Relaxed crystal structures

PaFeSn (F-43m), relaxed in r2SCAN:
{"group": "F-43m", "cell": {"a": 6.405}, "sites": [["Pa", "4a", 0, 0, 0], ["Sn", "4b", 0.5, 0.5, 0.5], ["Fe", "4c", 0.25, 0.25, 0.25]]}

ThFeSn (F-43m), relaxed in r2SCAN:
{"group": "F-43m", "cell": {"a": 6.635}, "sites": [["Th", "4a", 0, 0, 0], ["Sn", "4b", 0.5, 0.5, 0.5], ["Fe", "4c", 0.25, 0.25, 0.25]]}
